Relaxed structures from a DFT study of Ag at the Σ13 (431)[-111] symmetric tilt grain boundary in fcc Cu

They can include metastable forms and reference structures, such as a clean host or a free molecule. Learned potentials proposed many of the starting structures, and made any amorphous part.

A periodic cell (1 Ag and 203 Cu atoms), relaxed in r2SCAN with the first 30 atoms held:
204
Lattice="8.2576 5.2632 0 -2.0644 10.5264 0 0 0 24.3957" pbc="T T T"
Cu -0.011 1.46 0
Cu 4.099 2.841 0
Cu 1.796 4.2 0
Cu 4.048 5.269 0
Cu 2.053 6.723 0
Cu -0.03 8.105 0
Cu 6.164 8.105 0
Cu 3.86 9.463 0
Cu -0.081 10.531 0
Cu 6.112 10.532 0
Cu 4.118 11.986 0
Cu 5.925 14.727 0
Cu 0.014 5.767 1.167
Cu 6.208 5.767 1.167
Cu 2.079 11.029 1.167
Cu 2.089 2.034 1.319
Cu 4.154 7.297 1.319
Cu 6.218 12.56 1.319
Cu -0.046 3.351 1.593
Cu 2.018 8.614 1.593
Cu 4.084 13.877 1.593
Cu -0.046 3.351 22.803
Cu 2.018 8.614 22.803
Cu 4.084 13.877 22.803
Cu 2.089 2.034 23.076
Cu 4.154 7.297 23.076
Cu 6.218 12.56 23.076
Cu 0.014 5.767 23.229
Cu 6.208 5.767 23.229
Cu 2.079 11.029 23.229
Cu 4.131 4.705 2.212
Cu 0.002 9.968 2.211
Cu 6.195 9.967 2.211
Cu 0.051 0.903 2.389
Cu 2.115 6.166 2.39
Cu 4.179 11.428 2.389
Cu 0.012 7.603 2.749
Cu 6.206 7.603 2.749
Cu 2.077 12.866 2.748
Cu 2.031 3.76 3.068
Cu 4.096 9.022 3.068
Cu 6.16 14.287 3.066
Cu 0.018 5.152 3.512
Cu 6.211 5.152 3.51
Cu 2.082 10.414 3.511
Cu 2.085 1.341 3.799
Cu 4.149 6.603 3.8
Cu 6.213 11.867 3.798
Cu 0.002 2.734 4.132
Cu 2.066 7.996 4.133
Cu 4.13 13.259 4.129
Cu 4.117 4.137 4.561
Cu -0.01 9.403 4.56
Cu 6.183 9.401 4.561
Cu 0.015 0.311 4.857
Cu 2.078 5.571 4.859
Cu 4.143 10.834 4.857
Cu 0.012 6.989 5.206
Cu 6.206 6.989 5.206
Cu 2.077 12.251 5.205
Cu 2.055 3.138 5.564
Cu 4.122 8.402 5.564
Cu 6.186 13.667 5.558
Cu -0.001 4.546 5.93
Cu 6.193 4.546 5.924
Cu 2.066 9.81 5.929
Cu 4.133 5.982 6.255
Cu 0.006 11.249 6.255
Cu 6.198 11.247 6.253
Cu 0.011 2.129 6.621
Cu 2.075 7.389 6.619
Cu 4.138 12.653 6.613
Cu 4.116 3.537 6.977
Cu -0.006 8.805 6.973
Cu 6.185 8.805 6.978
Cu 2.054 4.955 7.326
Cu 4.122 10.223 7.326
Cu 6.186 15.488 7.32
Cu 0.014 6.389 7.625
Cu 6.209 6.391 7.623
Cu 2.079 11.654 7.627
Cu 4.132 7.794 8.045
Cu 6.193 13.062 8.034
Cu 2.064 2.53 8.054
Cu -0.018 3.927 8.387
Cu 2.055 9.19 8.38
Cu 4.107 14.457 8.366
Cu 4.114 5.373 8.674
Cu -0.011 10.64 8.676
Cu 6.18 10.643 8.678
Cu 0.039 1.507 9.121
Cu 2.103 6.768 9.114
Cu 4.16 12.042 9.112
Cu 4.11 2.924 9.441
Cu -0.002 8.193 9.417
Cu 6.186 8.185 9.429
Cu 2.012 4.354 9.793
Cu 4.088 9.621 9.796
Cu 6.136 14.889 9.777
Cu 0.012 5.825 9.984
Cu 6.194 5.825 9.979
Cu 2.066 11.077 9.982
Cu 6.266 12.465 10.543
Cu 2.111 1.906 10.612
Cu 4.171 7.178 10.569
Cu 4.086 13.836 10.825
Cu -0.023 3.233 10.873
Cu 2.023 8.507 10.86
Cu 4.087 4.779 11.028
Cu -0.072 10.011 11.022
Cu 6.203 10.003 11.021
Cu 0.238 1.058 12.167
Cu 2.051 3.824 12.197
Cu 0.071 5.269 12.205
Cu 6.228 5.287 12.205
Cu 2.325 6.352 12.174
Cu 0.009 7.694 12.188
Cu 6.212 7.697 12.186
Cu 4.093 9.004 12.197
Cu 1.992 10.522 12.204
Ag 4.351 11.596 12.186
Cu 2.047 12.994 12.19
Cu 6.153 14.322 12.198
Cu 4.079 4.771 13.37
Cu -0.08 10.003 13.375
Cu 6.196 9.995 13.376
Cu -0.03 3.217 13.514
Cu 2.018 8.493 13.529
Cu 4.081 13.826 13.568
Cu 2.103 1.896 13.769
Cu 4.164 7.169 13.814
Cu 6.262 12.457 13.844
Cu 0 5.818 14.422
Cu 6.182 5.817 14.428
Cu 2.056 11.07 14.422
Cu 2 4.345 14.599
Cu 4.079 9.613 14.597
Cu 6.126 14.881 14.618
Cu 4.102 2.917 14.955
Cu -0.008 8.186 14.979
Cu 6.179 8.178 14.965
Cu 0.032 1.499 15.273
Cu 2.096 6.76 15.278
Cu 4.154 12.035 15.28
Cu 4.104 5.365 15.723
Cu -0.021 10.634 15.72
Cu 6.169 10.636 15.718
Cu -0.027 3.918 16.008
Cu 2.047 9.182 16.015
Cu 4.098 14.449 16.031
Cu 2.057 2.523 16.338
Cu 4.125 7.788 16.346
Cu 6.187 13.055 16.359
Cu 0.007 6.383 16.772
Cu 6.203 6.384 16.775
Cu 2.073 11.648 16.77
Cu 2.045 4.948 17.069
Cu 4.113 10.216 17.069
Cu 6.178 15.481 17.077
Cu 4.108 3.531 17.42
Cu -0.013 8.801 17.424
Cu 6.178 8.8 17.419
Cu 0.007 2.124 17.774
Cu 2.07 7.384 17.774
Cu 4.133 12.647 17.781
Cu 4.128 5.976 18.14
Cu 0.001 11.244 18.14
Cu 6.192 11.242 18.142
Cu -0.006 4.54 18.466
Cu 6.187 4.54 18.473
Cu 2.061 9.804 18.468
Cu 2.051 3.133 18.833
Cu 4.117 8.396 18.832
Cu 6.181 13.661 18.839
Cu 0.009 6.984 19.189
Cu 6.203 6.984 19.189
Cu 2.074 12.246 19.19
Cu 0.012 0.307 19.538
Cu 2.075 5.568 19.536
Cu 4.14 10.83 19.538
Cu 4.114 4.133 19.837
Cu -0.013 9.399 19.837
Cu 6.179 9.398 19.836
Cu 0 2.729 20.264
Cu 2.064 7.991 20.263
Cu 4.128 13.254 20.267
Cu 2.083 1.336 20.597
Cu 4.147 6.598 20.595
Cu 6.211 11.862 20.597
Cu 0.016 5.148 20.884
Cu 6.209 5.149 20.886
Cu 2.081 10.411 20.885
Cu 2.029 3.758 21.328
Cu 4.094 9.02 21.327
Cu 6.158 14.285 21.33
Cu 0.011 7.6 21.645
Cu 6.204 7.599 21.645
Cu 2.075 12.863 21.646
Cu 0.051 0.9 22.008
Cu 2.115 6.163 22.007
Cu 4.179 11.424 22.009
Cu 4.129 4.701 22.185
Cu 0 9.964 22.186
Cu 6.194 9.963 22.186

A periodic cell (1 Ag and 203 Cu atoms), relaxed in r2SCAN with the first 30 atoms held:
204
Lattice="8.2576 5.2632 0 -2.0644 10.5264 0 0 0 24.3957" pbc="T T T"
Cu -0.011 1.46 0
Cu 4.099 2.841 0
Cu 1.796 4.2 0
Cu 4.048 5.269 0
Cu 2.053 6.723 0
Cu -0.03 8.105 0
Cu 6.164 8.105 0
Cu 3.86 9.463 0
Cu -0.081 10.531 0
Cu 6.112 10.532 0
Cu 4.118 11.986 0
Cu 5.925 14.727 0
Cu 0.014 5.767 1.167
Cu 6.208 5.767 1.167
Cu 2.079 11.029 1.167
Cu 2.089 2.034 1.319
Cu 4.154 7.297 1.319
Cu 6.218 12.56 1.319
Cu -0.046 3.351 1.593
Cu 2.018 8.614 1.593
Cu 4.084 13.877 1.593
Cu -0.046 3.351 22.803
Cu 2.018 8.614 22.803
Cu 4.084 13.877 22.803
Cu 2.089 2.034 23.076
Cu 4.154 7.297 23.076
Cu 6.218 12.56 23.076
Cu 0.014 5.767 23.229
Cu 6.208 5.767 23.229
Cu 2.079 11.029 23.229
Cu 4.132 4.705 2.211
Cu 0.002 9.966 2.212
Cu 6.196 9.968 2.212
Cu 0.051 0.901 2.389
Cu 2.116 6.167 2.389
Cu 4.18 11.43 2.391
Cu 0.013 7.602 2.75
Cu 6.206 7.603 2.748
Cu 2.078 12.866 2.75
Cu 2.032 3.761 3.064
Cu 4.096 9.024 3.068
Cu 6.161 14.284 3.069
Cu 0.018 5.151 3.511
Cu 6.212 5.151 3.511
Cu 2.083 10.415 3.513
Cu 2.086 1.339 3.797
Cu 4.149 6.605 3.798
Cu 6.213 11.866 3.801
Cu 0.002 2.733 4.128
Cu 2.067 7.997 4.131
Cu 4.131 13.259 4.135
Cu 4.12 4.138 4.559
Cu -0.01 9.4 4.562
Cu 6.184 9.402 4.561
Cu 0.015 0.307 4.856
Cu 2.08 5.572 4.854
Cu 4.144 10.835 4.862
Cu 0.013 6.988 5.206
Cu 6.206 6.989 5.204
Cu 2.079 12.251 5.209
Cu 2.059 3.138 5.555
Cu 4.123 8.404 5.563
Cu 6.186 13.663 5.566
Cu 0.002 4.546 5.927
Cu 6.195 4.546 5.928
Cu 2.067 9.809 5.932
Cu 4.135 5.985 6.251
Cu 0.007 11.246 6.252
Cu 6.199 11.247 6.259
Cu 0.01 2.129 6.61
Cu 2.075 7.391 6.613
Cu 4.142 12.652 6.626
Cu 4.126 3.54 6.972
Cu -0.007 8.802 6.979
Cu 6.187 8.805 6.978
Cu 2.059 4.955 7.317
Cu 4.122 10.221 7.333
Cu 6.187 15.484 7.32
Cu 0.014 6.39 7.625
Cu 6.207 6.391 7.623
Cu 2.081 11.651 7.633
Cu 2.067 2.536 8.03
Cu 4.13 7.799 8.044
Cu 6.197 13.059 8.058
Cu -0.013 3.93 8.383
Cu 2.051 9.189 8.386
Cu 4.125 14.456 8.382
Cu 4.124 5.375 8.668
Cu -0.013 10.64 8.67
Cu 6.182 10.641 8.682
Cu 0.022 1.513 9.091
Cu 2.103 6.756 9.089
Cu 4.164 12.028 9.128
Cu 4.126 2.931 9.418
Cu -0.004 8.191 9.435
Cu 6.179 8.191 9.429
Cu 2.026 4.361 9.793
Cu 4.075 9.626 9.812
Cu 6.173 14.903 9.798
Cu 0.016 5.822 9.983
Cu 6.207 5.822 9.986
Cu 2.056 11.078 9.997
Cu 2.053 1.92 10.518
Cu 4.182 7.168 10.562
Cu 6.263 12.44 10.597
Cu 2.046 8.442 10.847
Cu 4.16 13.784 10.841
Cu -0.04 3.243 10.862
Cu 4.117 4.783 11.023
Cu 0.016 10.032 11.032
Cu 6.183 10.016 11.026
Cu 0.284 1.071 12.17
Cu 2.009 3.817 12.198
Cu 6.279 5.248 12.205
Cu 0.046 5.276 12.206
Cu 2.336 6.308 12.161
Cu 0.038 7.695 12.184
Cu 6.239 7.661 12.185
Cu 4.179 8.999 12.195
Cu 2.223 10.376 12.207
Cu 4.462 11.554 12.172
Ag 2.074 12.877 12.196
Cu 6.226 14.34 12.197
Cu 4.103 4.779 13.374
Cu 0.008 10.023 13.366
Cu 6.171 10.009 13.37
Cu -0.051 3.23 13.527
Cu 2.036 8.421 13.536
Cu 4.155 13.775 13.553
Cu 4.171 7.161 13.819
Cu 6.254 12.431 13.784
Cu 2.038 1.911 13.867
Cu 0 5.815 14.425
Cu 6.191 5.817 14.42
Cu 2.039 11.077 14.408
Cu 2.011 4.353 14.603
Cu 4.058 9.62 14.576
Cu 6.16 14.897 14.596
Cu 4.116 2.928 14.978
Cu -0.014 8.184 14.958
Cu 6.167 8.185 14.964
Cu 0.01 1.507 15.306
Cu 2.092 6.749 15.306
Cu 4.153 12.022 15.265
Cu 4.11 5.37 15.729
Cu -0.027 10.634 15.726
Cu 6.167 10.634 15.713
Cu -0.026 3.923 16.014
Cu 2.038 9.183 16.006
Cu 4.113 14.45 16.015
Cu 4.12 7.795 16.346
Cu 6.186 13.054 16.332
Cu 2.057 2.53 16.362
Cu 0.004 6.384 16.773
Cu 6.196 6.386 16.776
Cu 2.071 11.646 16.765
Cu 2.047 4.948 17.08
Cu 4.11 10.214 17.061
Cu 6.175 15.477 17.076
Cu 4.116 3.536 17.425
Cu -0.018 8.797 17.417
Cu 6.176 8.801 17.419
Cu 0.003 2.124 17.786
Cu 2.068 7.388 17.78
Cu 4.134 12.648 17.767
Cu 4.126 5.981 18.144
Cu -0.001 11.242 18.143
Cu 6.191 11.242 18.135
Cu -0.007 4.541 18.47
Cu 6.187 4.54 18.469
Cu 2.058 9.804 18.463
Cu 2.052 3.134 18.842
Cu 4.116 8.399 18.832
Cu 6.179 13.657 18.829
Cu 0.008 6.984 19.189
Cu 6.201 6.985 19.192
Cu 2.074 12.247 19.186
Cu 0.01 0.304 19.54
Cu 2.074 5.569 19.541
Cu 4.139 10.832 19.532
Cu 4.114 4.135 19.838
Cu -0.015 9.397 19.834
Cu 6.178 9.399 19.836
Cu -0.001 2.728 20.268
Cu 2.063 7.993 20.265
Cu 4.127 13.254 20.261
Cu 2.082 1.334 20.598
Cu 4.146 6.601 20.598
Cu 6.21 11.861 20.594
Cu 0.015 5.148 20.886
Cu 6.208 5.148 20.886
Cu 2.08 10.412 20.883
Cu 2.029 3.758 21.331
Cu 4.093 9.022 21.327
Cu 6.157 14.282 21.326
Cu 0.01 7.599 21.644
Cu 6.204 7.6 21.646
Cu 2.076 12.863 21.644
Cu 0.05 0.898 22.009
Cu 2.115 6.163 22.009
Cu 4.179 11.427 22.006
Cu 4.129 4.701 22.186
Cu 0 9.962 22.185
Cu 6.193 9.965 22.185

A periodic cell (1 Ag and 204 Cu atoms), relaxed in r2SCAN with the first 30 atoms held:
205
Lattice="8.2576 5.2632 0 -2.0644 10.5264 0 0 0 24.3957" pbc="T T T"
Cu -0.011 1.46 0
Cu 4.099 2.841 0
Cu 1.796 4.2 0
Cu 4.048 5.269 0
Cu 2.053 6.723 0
Cu -0.03 8.105 0
Cu 6.164 8.105 0
Cu 3.86 9.463 0
Cu -0.081 10.531 0
Cu 6.112 10.532 0
Cu 4.118 11.986 0
Cu 5.925 14.727 0
Cu 0.014 5.767 1.167
Cu 6.208 5.767 1.167
Cu 2.079 11.029 1.167
Cu 2.089 2.034 1.319
Cu 4.154 7.297 1.319
Cu 6.218 12.56 1.319
Cu -0.046 3.351 1.593
Cu 2.018 8.614 1.593
Cu 4.084 13.877 1.593
Cu -0.046 3.351 22.803
Cu 2.018 8.614 22.803
Cu 4.084 13.877 22.803
Cu 2.089 2.034 23.076
Cu 4.154 7.297 23.076
Cu 6.218 12.56 23.076
Cu 0.014 5.767 23.229
Cu 6.208 5.767 23.229
Cu 2.079 11.029 23.229
Cu 4.132 4.705 2.201
Cu 0.007 9.964 2.208
Cu 6.197 9.965 2.205
Cu 0.055 0.891 2.371
Cu 2.118 6.171 2.38
Cu 4.181 11.424 2.382
Cu 0.016 7.603 2.745
Cu 6.206 7.602 2.729
Cu 2.079 12.866 2.74
Cu 2.036 3.769 3.041
Cu 4.099 9.024 3.058
Cu 6.165 14.278 3.056
Cu 6.213 5.143 3.492
Cu 0.022 5.157 3.498
Cu 2.087 10.416 3.508
Cu 2.09 1.34 3.784
Cu 4.153 6.607 3.781
Cu 6.218 11.856 3.789
Cu 0.008 2.736 4.082
Cu 2.073 8.002 4.124
Cu 4.135 13.247 4.116
Cu 4.124 4.138 4.536
Cu 6.191 9.391 4.546
Cu -0.001 9.401 4.556
Cu 0.021 0.299 4.817
Cu 2.086 5.582 4.832
Cu 4.152 10.826 4.85
Cu 0.022 6.992 5.196
Cu 6.207 6.983 5.165
Cu 2.085 12.248 5.195
Cu 2.071 3.15 5.514
Cu 6.194 13.645 5.537
Cu 4.133 8.403 5.554
Cu 6.199 4.53 5.887
Cu 0.012 4.554 5.893
Cu 2.077 9.814 5.926
Cu 4.137 5.986 6.221
Cu 6.211 11.224 6.241
Cu 0.014 11.251 6.236
Cu 0.017 2.143 6.507
Cu 2.088 7.402 6.602
Cu 4.151 12.631 6.6
Cu 4.139 3.54 6.938
Cu 0.004 8.805 6.971
Cu 6.199 8.791 6.964
Cu 6.192 15.462 7.249
Cu 2.072 4.971 7.279
Cu 4.136 10.216 7.33
Cu 0.033 6.392 7.607
Cu 6.197 6.374 7.559
Cu 2.097 11.653 7.626
Cu 2.094 2.562 7.967
Cu 4.146 7.794 8.04
Cu 6.214 13.013 8.011
Cu 0.004 3.96 8.321
Cu 4.133 14.421 8.321
Cu 2.062 9.197 8.38
Cu 4.12 5.366 8.636
Cu 6.197 10.623 8.675
Cu -0.009 10.653 8.653
Cu 0.014 1.559 8.857
Cu 2.119 6.768 9.077
Cu 4.195 12.026 9.138
Cu 4.16 2.938 9.39
Cu 0.018 8.185 9.422
Cu 6.201 8.169 9.425
Cu 2.041 4.38 9.749
Cu 6.189 14.8 9.674
Cu 4.088 9.611 9.805
Cu 6.176 5.758 9.901
Cu 0.026 5.828 9.966
Cu 2.077 11.083 9.993
Cu 2.098 1.975 10.431
Cu 4.207 7.156 10.573
Cu 6.284 12.45 10.633
Cu -0.001 3.344 10.781
Cu 2.061 8.447 10.841
Cu 4.164 13.808 10.844
Cu 4.081 4.772 11.011
Cu 0.029 10.046 11.016
Cu 6.176 10.025 11.02
Cu -0.005 0.938 11.088
Cu 1.994 3.845 12.198
Cu 0.019 5.329 12.204
Cu 6.159 5.323 12.201
Cu 2.336 6.328 12.167
Cu 0.044 7.748 12.185
Cu 6.333 7.722 12.188
Cu 4.199 8.995 12.195
Cu 2.232 10.375 12.205
Cu 4.458 11.57 12.181
Ag 2.064 12.882 12.195
Cu 6.208 14.423 12.197
Cu -0.011 0.928 13.315
Cu 4.073 4.767 13.384
Cu 0.027 10.035 13.384
Cu 6.169 10.017 13.376
Cu 2.056 8.427 13.543
Cu 4.162 13.8 13.548
Cu -0.006 3.334 13.611
Cu 6.281 12.441 13.748
Cu 4.202 7.147 13.809
Cu 2.094 1.969 13.958
Cu 0.016 5.818 14.44
Cu 2.069 11.082 14.41
Cu 6.168 5.749 14.5
Cu 2.033 4.373 14.648
Cu 4.078 9.604 14.585
Cu 6.184 14.787 14.722
Cu 4.156 2.935 15.006
Cu 0.014 8.176 14.973
Cu 6.195 8.16 14.968
Cu 2.114 6.76 15.317
Cu 4.192 12.02 15.253
Cu 0.008 1.554 15.543
Cu -0.017 10.647 15.743
Cu 6.187 10.615 15.72
Cu 4.113 5.361 15.76
Cu 2.054 9.19 16.013
Cu -0.003 3.952 16.077
Cu 4.128 14.414 16.076
Cu 2.09 2.556 16.427
Cu 4.141 7.788 16.35
Cu 6.21 13.005 16.384
Cu 0.027 6.386 16.791
Cu 6.191 6.368 16.837
Cu 2.092 11.647 16.771
Cu 2.066 4.965 17.118
Cu 4.129 10.21 17.063
Cu 6.186 15.455 17.147
Cu -0.002 8.8 17.425
Cu 6.192 8.785 17.432
Cu 4.133 3.536 17.459
Cu 2.085 7.398 17.791
Cu 4.148 12.625 17.795
Cu 0.014 2.138 17.89
Cu 4.133 5.982 18.174
Cu 0.01 11.247 18.16
Cu 6.207 11.218 18.154
Cu 0.008 4.549 18.504
Cu 6.194 4.524 18.51
Cu 2.072 9.809 18.469
Cu 4.129 8.399 18.84
Cu 2.067 3.146 18.882
Cu 6.191 13.639 18.859
Cu 0.02 6.987 19.199
Cu 6.205 6.978 19.23
Cu 2.083 12.245 19.199
Cu 4.15 10.822 19.545
Cu 0.019 0.295 19.578
Cu 2.084 5.579 19.564
Cu -0.004 9.397 19.84
Cu 4.122 4.135 19.861
Cu 6.188 9.387 19.85
Cu 0.007 2.731 20.315
Cu 2.072 7.998 20.272
Cu 4.134 13.243 20.281
Cu 2.089 1.336 20.611
Cu 4.151 6.603 20.615
Cu 6.218 11.851 20.606
Cu 6.212 5.14 20.905
Cu 0.021 5.153 20.898
Cu 2.086 10.413 20.888
Cu 4.097 9.022 21.336
Cu 6.164 14.276 21.339
Cu 2.035 3.767 21.354
Cu 0.015 7.6 21.649
Cu 6.205 7.599 21.665
Cu 2.078 12.863 21.655
Cu 0.055 0.888 22.026
Cu 2.117 6.168 22.018
Cu 4.182 11.421 22.015
Cu 4.131 4.701 22.196
Cu 0.006 9.961 22.188
Cu 6.196 9.961 22.192

A periodic cell (204 Cu atoms), relaxed in r2SCAN with the first 30 atoms held:
204
Lattice="8.2576 5.2632 0 -2.0644 10.5264 0 0 0 24.3957" pbc="T T T"
Cu -0.011 1.46 0
Cu 4.099 2.841 0
Cu 1.796 4.2 0
Cu 4.048 5.269 0
Cu 2.053 6.723 0
Cu -0.03 8.105 0
Cu 6.164 8.105 0
Cu 3.86 9.463 0
Cu -0.081 10.531 0
Cu 6.112 10.532 0
Cu 4.118 11.986 0
Cu 5.925 14.727 0
Cu 0.014 5.767 1.167
Cu 6.208 5.767 1.167
Cu 2.079 11.029 1.167
Cu 2.089 2.034 1.319
Cu 4.154 7.297 1.319
Cu 6.218 12.56 1.319
Cu -0.046 3.351 1.593
Cu 2.018 8.614 1.593
Cu 4.084 13.877 1.593
Cu -0.046 3.351 22.803
Cu 2.018 8.614 22.803
Cu 4.084 13.877 22.803
Cu 2.089 2.034 23.076
Cu 4.154 7.297 23.076
Cu 6.218 12.56 23.076
Cu 0.014 5.767 23.229
Cu 6.208 5.767 23.229
Cu 2.079 11.029 23.229
Cu 4.131 4.706 2.202
Cu 0.006 9.966 2.21
Cu 6.196 9.966 2.208
Cu 0.054 0.894 2.374
Cu 2.117 6.172 2.384
Cu 4.18 11.424 2.384
Cu 0.015 7.604 2.748
Cu 6.205 7.602 2.733
Cu 2.077 12.867 2.739
Cu 2.034 3.769 3.049
Cu 4.097 9.023 3.063
Cu 6.164 14.28 3.056
Cu 6.212 5.144 3.495
Cu 0.021 5.159 3.504
Cu 2.085 10.416 3.508
Cu 2.086 1.344 3.79
Cu 4.15 6.606 3.788
Cu 6.217 11.859 3.792
Cu 0.005 2.74 4.089
Cu 2.07 8.002 4.131
Cu 4.133 13.249 4.116
Cu 4.121 4.141 4.538
Cu -0.005 9.404 4.559
Cu 6.188 9.391 4.553
Cu 0.017 0.302 4.823
Cu 2.083 5.582 4.843
Cu 4.149 10.827 4.851
Cu 0.02 6.995 5.205
Cu 6.204 6.984 5.173
Cu 2.081 12.253 5.192
Cu 2.065 3.155 5.531
Cu 6.192 13.65 5.539
Cu 4.128 8.401 5.563
Cu 6.193 4.531 5.893
Cu 0.008 4.559 5.906
Cu 2.073 9.813 5.925
Cu 4.131 5.986 6.234
Cu 6.208 11.227 6.244
Cu 0.007 11.255 6.243
Cu 0.011 2.146 6.519
Cu 2.087 7.398 6.62
Cu 4.149 12.636 6.6
Cu 4.127 3.547 6.941
Cu 0.001 8.81 6.977
Cu 6.192 8.791 6.975
Cu 2.065 4.983 7.308
Cu 4.13 10.217 7.328
Cu 6.183 15.463 7.257
Cu 0.035 6.401 7.622
Cu 6.187 6.373 7.57
Cu 2.089 11.658 7.607
Cu 2.086 2.562 7.995
Cu 6.212 13.02 8.01
Cu 4.144 7.788 8.064
Cu -0.001 3.963 8.335
Cu 4.116 14.422 8.334
Cu 2.059 9.183 8.374
Cu 4.106 5.371 8.659
Cu 6.193 10.63 8.674
Cu -0.021 10.654 8.662
Cu 0.006 1.558 8.865
Cu 4.186 12.036 9.14
Cu 2.121 6.795 9.156
Cu 4.149 2.931 9.391
Cu 0.015 8.192 9.442
Cu 6.205 8.169 9.444
Cu 6.162 14.799 9.682
Cu 2.04 4.376 9.776
Cu 4.106 9.617 9.79
Cu 6.162 5.763 9.912
Cu 2.083 11.062 9.939
Cu 0.012 5.833 9.976
Cu 2.159 1.957 10.495
Cu 4.206 7.185 10.65
Cu 6.257 12.462 10.611
Cu 0.027 3.324 10.795
Cu 2.06 8.571 10.9
Cu 4.084 13.779 10.887
Cu 4.088 4.741 11.023
Cu 6.196 10.037 11.023
Cu 0.009 10.051 11.023
Cu 0.001 0.938 11.092
Cu 2.093 3.785 12.197
Cu 0.082 5.288 12.203
Cu 6.156 5.329 12.201
Cu 2.33 6.345 12.174
Cu 0.028 7.725 12.188
Cu 6.307 7.748 12.187
Cu 4.146 9.134 12.196
Cu 2.136 10.712 12.203
Cu 4.466 11.621 12.179
Cu 6.174 14.405 12.196
Cu -0.002 0.925 13.314
Cu 4.083 4.733 13.375
Cu 0.007 10.04 13.377
Cu 6.19 10.028 13.373
Cu 2.058 8.558 13.489
Cu 4.081 13.769 13.501
Cu 0.024 3.313 13.596
Cu 4.202 7.174 13.73
Cu 6.253 12.452 13.77
Cu 2.158 1.95 13.894
Cu 0.002 5.822 14.428
Cu 6.157 5.752 14.489
Cu 2.076 11.054 14.464
Cu 2.033 4.368 14.619
Cu 4.099 9.607 14.603
Cu 6.157 14.784 14.713
Cu 6.199 8.16 14.948
Cu 4.146 2.924 15.005
Cu 0.01 8.181 14.952
Cu 2.118 6.785 15.236
Cu 4.183 12.028 15.251
Cu 0.001 1.552 15.535
Cu 4.1 5.363 15.737
Cu -0.028 10.647 15.734
Cu 6.185 10.62 15.722
Cu 2.052 9.174 16.022
Cu -0.007 3.955 16.062
Cu 4.112 14.413 16.063
Cu 4.14 7.78 16.327
Cu 2.083 2.556 16.398
Cu 6.208 13.01 16.384
Cu 0.03 6.393 16.775
Cu 6.182 6.366 16.827
Cu 2.085 11.652 16.79
Cu 2.059 4.975 17.088
Cu 4.124 10.209 17.066
Cu 6.178 15.455 17.139
Cu -0.005 8.803 17.419
Cu 6.187 8.785 17.421
Cu 4.123 3.542 17.456
Cu 2.084 7.391 17.774
Cu 4.146 12.629 17.794
Cu 0.009 2.14 17.878
Cu 4.127 5.98 18.161
Cu 0.003 11.249 18.153
Cu 6.206 11.22 18.151
Cu 6.189 4.525 18.504
Cu 0.005 4.553 18.492
Cu 2.067 9.806 18.471
Cu 4.124 8.395 18.832
Cu 2.062 3.15 18.865
Cu 6.189 13.643 18.858
Cu 0.019 6.989 19.189
Cu 6.202 6.978 19.221
Cu 2.08 12.248 19.202
Cu 4.147 10.822 19.544
Cu 0.015 0.298 19.573
Cu 2.081 5.578 19.553
Cu -0.008 9.4 19.838
Cu 6.185 9.388 19.843
Cu 4.119 4.137 19.859
Cu 0.004 2.735 20.307
Cu 2.069 7.997 20.265
Cu 4.132 13.245 20.28
Cu 2.086 1.34 20.606
Cu 4.149 6.601 20.608
Cu 6.217 11.853 20.602
Cu 6.21 5.141 20.902
Cu 0.02 5.155 20.892
Cu 2.084 10.413 20.887
Cu 2.033 3.766 21.347
Cu 4.096 9.02 21.331
Cu 6.162 14.277 21.339
Cu 0.014 7.6 21.645
Cu 6.204 7.599 21.661
Cu 2.077 12.864 21.655
Cu 0.053 0.892 22.023
Cu 2.117 6.169 22.013
Cu 4.182 11.421 22.014
Cu 4.129 4.702 22.195
Cu 0.005 9.963 22.186
Cu 6.195 9.962 22.188
